Relaxed surfaces of Ge (Fd-3m)

Miller indices refer to the conventional cell with roughly a = 5.6 Å. A slab's termination, or an adsorbate's site, needn't be the most stable one. Unless it was free, the lattice is the bulk crystal's, which may come from another functional.

A (511) slab (Ge56), relaxed in LDA:
56
Lattice="7.9508 0 0 -1.9877 10.3284 0 0 0 28.236" pbc="T T F"
Ge 1.897 1.301 6.801
Ge 6.594 6.182 7.027
Ge 5.939 1.298 7.697
Ge 1.005 5.99 7.759
Ge 1.947 3.712 7.975
Ge 3.766 0.203 8.121
Ge 5.993 3.886 8.088
Ge 0.118 0.133 8.171
Ge 6.014 7.96 8.84
Ge 1.94 8.073 8.889
Ge 3.937 3.824 9.404
Ge 0.009 3.723 9.523
Ge 4.026 1.526 10.216
Ge 3.984 7.696 10.244
Ge 0.056 1.424 10.293
Ge -0.017 7.732 10.379
Ge 3.953 5.436 11.221
Ge -0.025 5.429 11.251
Ge 2.059 1.091 11.587
Ge 5.987 1.125 11.58
Ge 3.986 9.132 12.258
Ge 0.029 9.146 12.355
Ge 1.972 5.016 12.603
Ge 5.943 5.01 12.607
Ge 2.001 2.692 13.403
Ge 5.96 2.693 13.428
Ge 2.023 8.776 13.665
Ge 5.965 8.783 13.657
Ge 1.963 6.526 14.516
Ge 5.972 6.519 14.524
Ge 0.014 2.281 14.754
Ge 3.973 2.282 14.778
Ge -1.957 10.292 15.574
Ge 2.014 10.286 15.579
Ge 3.957 6.156 15.827
Ge -0.001 6.17 15.923
Ge -0.014 3.849 16.601
Ge 3.915 3.883 16.595
Ge 4.011 9.873 16.931
Ge 0.032 9.866 16.961
Ge 4.002 7.57 17.803
Ge 5.917 3.55 17.888
Ge 0.002 7.606 17.938
Ge 1.947 3.448 17.965
Ge 5.965 1.251 18.659
Ge 2.037 1.15 18.778
Ge 2.046 7.229 19.293
Ge 5.923 7.343 19.341
Ge 5.855 4.841 20.01
Ge -0.019 1.088 20.094
Ge 2.208 4.771 20.06
Ge 4.026 1.262 20.207
Ge 2.981 9.312 20.422
Ge 0.034 3.676 20.484
Ge 5.343 9.12 21.155
Ge 4.076 3.672 21.381

A (111) slab (Ge10), relaxed in LDA:
10
Lattice="3.9754 0 0 -1.9877 3.4428 0 0 0 27.6951" pbc="T T F"
Ge 1.988 1.148 6.949
Ge 0 0 7.708
Ge 0 0 10.179
Ge 0 2.295 10.989
Ge 0 2.295 13.438
Ge 1.988 1.148 14.257
Ge 1.988 1.148 16.706
Ge 0 0 17.516
Ge 0 0 19.987
Ge 0 2.295 20.746

A (110) slab (Ge16), relaxed in LDA:
16
Lattice="3.9754 0 0 0 5.6221 0 0 0 27.8139" pbc="T T F"
Ge 1.977 1.541 6.65
Ge 3.964 0.369 7.461
Ge 1.977 2.669 8.878
Ge 3.964 4.102 8.949
Ge 1.977 1.318 10.911
Ge 3.964 5.526 10.946
Ge 1.977 2.715 12.907
Ge 3.964 4.117 12.938
Ge 1.977 1.306 14.89
Ge 3.964 5.526 14.921
Ge 1.977 2.715 16.882
Ge 3.964 4.129 16.917
Ge 1.977 1.291 18.88
Ge 3.964 5.48 18.95
Ge 1.977 3.18 20.367
Ge 3.964 4.352 21.178

A (211) slab (Ge28), relaxed in LDA:
28
Lattice="3.9754 0 0 0 9.7377 0 0 0 29.9664" pbc="T T F"
Ge 0 7.346 7.6
Ge 1.988 1.647 8.035
Ge 0 0.168 8.068
Ge 1.988 6.601 8.946
Ge 1.988 4.001 9.213
Ge 0 0.874 10.477
Ge 0 3.317 10.472
Ge 1.988 7.213 11.372
Ge 1.988 9.672 11.55
Ge 0 6.526 12.624
Ge 0 4.11 12.741
Ge 1.988 3.24 13.84
Ge 1.988 0.786 13.859
Ge 0 7.31 14.935
Ge 0 9.731 15.031
Ge 1.988 4.063 16.126
Ge 1.988 6.517 16.107
Ge 0 3.193 17.226
Ge 0 0.777 17.342
Ge 1.988 7.369 18.416
Ge 1.988 0.09 18.594
Ge 0 3.986 19.494
Ge 0 6.43 19.489
Ge 1.988 3.302 20.753
Ge 1.988 0.702 21.021
Ge 1.988 5.656 21.931
Ge 0 7.135 21.899
Ge 0 9.695 22.367

A (221) slab (Ge30), relaxed in LDA:
30
Lattice="3.9754 0 0 0 11.9262 0 0 0 27.4866" pbc="T T F"
Ge 0 1.211 7.061
Ge 0 4.212 7.085
Ge 1.988 2.766 7.943
Ge 0 6.348 8.64
Ge 1.988 7.759 8.831
Ge 0 11.49 9.061
Ge 1.988 10.104 9.607
Ge 1.988 2.584 10.36
Ge 0 1.269 10.819
Ge 0 5.982 11.123
Ge 1.988 4.657 11.603
Ge 1.988 9.314 12.007
Ge 0 7.97 12.541
Ge 0 0.622 13.121
Ge 1.988 11.222 13.545
Ge 1.988 4.017 13.942
Ge 0 2.691 14.366
Ge 0 7.269 14.945
Ge 1.988 5.925 15.479
Ge 1.988 10.582 15.883
Ge 0 9.257 16.363
Ge 0 2.044 16.667
Ge 1.988 0.729 17.126
Ge 1.988 5.135 17.88
Ge 0 3.749 18.425
Ge 1.988 7.48 18.656
Ge 0 8.891 18.847
Ge 1.988 0.547 19.544
Ge 0 2.102 20.425
Ge 0 11.027 20.402

A (531) slab (Ge60), relaxed in LDA with the first 24 atoms held:
60
Lattice="6.8856 0 0 2.2952 13.5786 0 0 0 28.1545" pbc="T T F"
Ge 2.295 1.94 11.702
Ge 3.443 8.729 11.702
Ge 4.59 2.716 11.939
Ge 5.738 9.505 11.939
Ge 4.59 5.043 12.652
Ge 5.738 11.833 12.652
Ge 6.886 5.819 12.889
Ge 8.033 12.609 12.889
Ge 5.738 1.358 13.602
Ge 6.886 8.147 13.602
Ge 1.148 2.134 13.84
Ge 2.295 8.923 13.84
Ge 1.148 4.462 14.552
Ge 2.295 11.251 14.552
Ge 3.443 5.237 14.79
Ge 4.59 12.027 14.79
Ge 2.295 0.776 15.503
Ge 3.443 7.565 15.503
Ge 4.59 1.552 15.74
Ge 5.738 8.341 15.74
Ge 4.59 3.88 16.453
Ge 5.738 10.669 16.453
Ge 6.886 4.656 16.691
Ge 8.033 11.445 16.691
Ge 2.389 12.659 6.984
Ge 2.562 7.555 7.296
Ge 1.97 3.18 7.612
Ge 1.791 0.658 7.754
Ge 3.133 10.17 7.754
Ge 4.149 3.924 8.522
Ge 5.33 10.626 8.638
Ge 4.515 6.391 8.66
Ge 7.125 6.994 8.813
Ge 5.834 12.975 8.839
Ge 5.886 0.149 9.007
Ge 5.764 2.531 9.735
Ge 6.912 9.223 9.806
Ge 1.198 3.34 10.008
Ge 2.3 10.146 10.083
Ge 1.117 5.688 10.709
Ge 2.296 12.451 10.8
Ge 3.471 6.39 10.942
Ge 4.603 13.189 10.992
Ge 5.697 0.202 17.432
Ge 6.84 6.957 17.42
Ge 1.147 0.927 17.687
Ge 2.274 7.772 17.657
Ge 0.957 3.287 18.443
Ge 2.424 10.097 18.358
Ge 3.318 4.003 18.606
Ge 4.77 10.808 18.687
Ge 3.82 6.342 18.846
Ge 4.351 13.112 19.516
Ge 4.616 0.309 19.671
Ge 5.99 6.826 19.747
Ge 5.06 2.799 19.789
Ge 7.792 10.817 20.097
Ge 6.804 4.357 20.513
Ge 5.798 9.409 20.54
Ge 8.857 12.828 21.008

A (211) slab (Ge56), relaxed in LDA:
56
Lattice="7.9508 0 0 0 9.7377 0 0 0 28.8188" pbc="T T F"
Ge 2.683 3.45 6.784
Ge 5.304 3.454 6.779
Ge 2.04 1.266 7.518
Ge 5.953 1.269 7.51
Ge 0.046 7.23 7.525
Ge 0.02 9.707 8.073
Ge 3.998 9.68 8.108
Ge 4.007 7.32 8.617
Ge 6.195 6.443 9.084
Ge 1.816 6.461 9.132
Ge 2.035 3.987 9.154
Ge 5.952 3.973 9.154
Ge 0.019 3.213 10.314
Ge 0.014 0.79 10.397
Ge 3.986 0.873 10.421
Ge 3.991 3.32 10.447
Ge 5.948 7.284 11.421
Ge 1.999 7.281 11.474
Ge 2.007 9.72 11.527
Ge 5.966 9.723 11.524
Ge 0.013 4.059 12.619
Ge 3.992 6.488 12.635
Ge 7.935 6.499 12.63
Ge 3.982 4.058 12.745
Ge 1.99 0.802 13.811
Ge 5.973 0.815 13.81
Ge 1.97 3.239 13.836
Ge 6.001 3.25 13.829
Ge 4.004 7.309 14.929
Ge 7.924 7.299 14.935
Ge 3.984 0.009 14.953
Ge 0.002 9.734 14.955
Ge 1.992 6.491 16.019
Ge 1.982 4.061 16.129
Ge 5.99 4.05 16.135
Ge 5.961 6.49 16.146
Ge 0.008 0.826 17.241
Ge 3.967 0.829 17.237
Ge 0.026 3.265 17.343
Ge 3.975 3.268 17.291
Ge 1.984 7.229 18.318
Ge 1.988 9.676 18.344
Ge 5.961 0.021 18.367
Ge 5.955 7.336 18.45
Ge 4.158 4.088 19.632
Ge 0.022 6.576 19.611
Ge 3.94 6.561 19.611
Ge 7.73 4.105 19.681
Ge 1.968 3.229 20.148
Ge 5.954 0.842 20.691
Ge 1.976 0.869 20.657
Ge 5.928 3.318 21.239
Ge 3.934 9.283 21.247
Ge 0.021 9.28 21.254
Ge 0.67 7.095 21.986
Ge 3.291 7.099 21.981

A (331) slab (Ge24), relaxed in LDA:
24
Lattice="3.9754 0 0 1.9877 8.6642 0 0 0 28.4101" pbc="T T F"
Ge 1.988 1.442 6.592
Ge 3.975 0.542 7.685
Ge 3.975 4.556 8.097
Ge 1.988 3.143 8.419
Ge 1.988 7.69 9.554
Ge 3.975 6.289 9.806
Ge 1.988 2.299 10.762
Ge 3.975 0.915 11.126
Ge 3.975 5.466 12.116
Ge 1.988 4.093 12.405
Ge 3.975 0.003 13.406
Ge 3.975 7.295 13.723
Ge 1.988 3.193 14.687
Ge 3.975 1.821 15.004
Ge 3.975 6.395 16.005
Ge 1.988 5.022 16.294
Ge 3.975 0.909 17.285
Ge 3.975 8.189 17.649
Ge 1.988 4.2 18.604
Ge 3.975 2.798 18.856
Ge 3.975 7.346 19.991
Ge 1.988 5.932 20.313
Ge 3.975 1.282 20.726
Ge 1.988 0.382 21.818

A (210) slab (Ge48), relaxed in LDA:
48
Lattice="5.6221 0 0 0 12.5713 0 0 0 28.9856" pbc="T T F"
Ge 4.768 2.464 7.029
Ge 4.312 10.595 7.797
Ge 5.308 0.301 8.07
Ge 1.018 4.053 8.094
Ge 1.743 6.444 8.265
Ge 0.123 8.524 8.709
Ge 2.975 2.626 8.777
Ge 1.682 0.613 9.415
Ge 4.006 6.878 9.424
Ge 3.015 11.172 9.917
Ge 5.576 5.091 10.122
Ge 1.427 9.37 10.645
Ge 4.266 3.125 10.78
Ge 0.103 1.217 11.285
Ge 2.843 7.568 11.436
Ge 4.255 11.916 11.902
Ge 1.422 5.683 12.007
Ge 0.068 10.07 12.542
Ge 2.836 3.775 12.642
Ge 1.433 1.877 13.248
Ge 4.317 8.183 13.25
Ge 2.864 12.567 13.825
Ge 0.046 6.268 13.903
Ge 1.438 10.686 14.446
Ge 4.249 4.4 14.54
Ge 2.857 8.818 15.082
Ge 0.053 2.519 15.161
Ge 4.245 0.638 15.737
Ge 1.505 6.902 15.735
Ge 0.025 11.311 16.343
Ge 2.879 5.016 16.444
Ge 4.233 9.403 16.979
Ge 1.444 3.169 17.084
Ge 0.032 7.517 17.549
Ge 2.914 1.297 17.701
Ge 1.455 11.96 18.206
Ge 4.238 5.715 18.341
Ge 2.765 9.995 18.864
Ge 0.204 3.913 19.068
Ge 4.493 1.901 19.571
Ge 1.195 8.208 19.562
Ge 0.164 12.459 20.209
Ge 2.934 6.562 20.277
Ge 4.554 8.641 20.721
Ge 2.497 2.214 20.915
Ge 3.829 11.033 20.891
Ge 1.501 4.49 21.189
Ge 1.957 0.05 21.957

A (531) slab (Ge30), relaxed in LDA:
30
Lattice="6.8856 0 0 -1.1476 6.7893 0 0 0 27.9169" pbc="T T F"
Ge 1.535 6.314 7.074
Ge 5.767 2.024 7.856
Ge 0.558 0.247 8.05
Ge 3.275 1.675 8.445
Ge 2.175 4.088 8.615
Ge 0.006 3.413 9.539
Ge 5.688 5.532 9.859
Ge 3.346 5.233 10.454
Ge 3.428 0.645 10.704
Ge 1.15 0.148 11.482
Ge 0.008 2.289 11.715
Ge 4.578 1.965 12.389
Ge 3.42 4.1 12.618
Ge 1.151 3.653 13.378
Ge 0.019 5.793 13.642
Ge 4.571 5.457 14.275
Ge 4.587 0.808 14.539
Ge 2.318 0.361 15.299
Ge 1.16 2.497 15.527
Ge 5.73 2.172 16.202
Ge 4.588 4.313 16.435
Ge 2.31 3.817 17.213
Ge 1.244 6.018 17.463
Ge 5.788 5.719 18.058
Ge 5.732 1.048 18.378
Ge 3.563 0.374 19.302
Ge 2.463 2.786 19.472
Ge 5.18 4.214 19.867
Ge -0.029 2.438 20.061
Ge 3.055 4.937 20.843

A (100) slab (Ge24), relaxed in LDA:
24
Lattice="3.9754 0 0 0 7.9508 0 0 0 29.3607" pbc="T T F"
Ge 3.969 2.41 6.753
Ge 3.969 4.73 7.53
Ge 1.981 2.081 8.247
Ge 1.981 5.879 8.297
Ge 1.981 0.022 9.61
Ge 1.981 3.901 9.886
Ge 3.969 7.924 11.051
Ge 3.969 3.996 11.263
Ge 3.969 1.932 12.531
Ge 3.969 6.017 12.596
Ge 1.981 1.944 13.931
Ge 1.981 5.997 14.01
Ge 1.981 3.933 15.336
Ge 1.981 0.035 15.415
Ge 3.969 3.914 16.749
Ge 3.969 0.048 16.815
Ge 3.969 5.934 18.082
Ge 3.969 2.007 18.294
Ge 1.981 6.029 19.459
Ge 1.981 1.957 19.736
Ge 1.981 4.051 21.049
Ge 1.981 7.849 21.099
Ge 3.969 5.201 21.815
Ge 3.969 7.52 22.593

A (310) slab (Ge60), relaxed in LDA:
60
Lattice="8.8893 0 0 0 11.2441 0 0 0 27.2339" pbc="T T F"
Ge 4.423 3.343 7.63
Ge 7.603 6.39 7.647
Ge 8.862 0.891 7.655
Ge 3.162 9.082 7.654
Ge 6.348 1.502 7.891
Ge 1.902 2.72 7.906
Ge 5.383 5.512 8.649
Ge 0.368 4.576 8.722
Ge 0.935 9.952 8.664
Ge 4.813 10.9 8.717
Ge 3.561 7.172 9.399
Ge 7.985 8.31 9.384
Ge 3.435 1.554 9.636
Ge 7.915 2.645 9.645
Ge 1.78 5.716 10.386
Ge 6.217 9.771 10.396
Ge 6.154 4.2 10.562
Ge 1.703 11.24 10.591
Ge 0.019 7.117 11.329
Ge 4.491 8.341 11.364
Ge 8.857 1.389 11.519
Ge 4.386 2.839 11.477
Ge 2.609 4.316 12.233
Ge 7.057 11.171 12.246
Ge 7.178 5.625 12.263
Ge 2.736 9.81 12.286
Ge 0.905 8.432 13.149
Ge 5.32 1.395 13.167
Ge 0.895 2.861 13.204
Ge 5.364 6.989 13.176
Ge 7.995 9.789 14.03
Ge 3.569 0.011 14.067
Ge 7.985 4.217 14.085
Ge 3.525 5.66 14.058
Ge 6.153 2.84 14.948
Ge 1.833 1.478 14.988
Ge 1.711 7.025 14.971
Ge 6.281 8.333 15.001
Ge 0.032 0.016 15.715
Ge 4.504 9.81 15.757
Ge 4.398 4.309 15.87
Ge 8.87 5.533 15.905
Ge 7.186 1.409 16.643
Ge 2.736 8.45 16.672
Ge 2.672 2.878 16.838
Ge 7.109 6.934 16.848
Ge 0.974 10.005 17.589
Ge 5.454 11.095 17.598
Ge 5.328 5.477 17.835
Ge 0.904 4.339 17.85
Ge 4.076 1.749 18.517
Ge 8.521 8.074 18.511
Ge 7.954 2.698 18.57
Ge 3.507 7.137 18.584
Ge 6.987 9.929 19.327
Ge 2.541 11.148 19.343
Ge 0.027 0.515 19.579
Ge 5.727 3.567 19.58
Ge 1.286 6.259 19.587
Ge 4.466 9.307 19.604
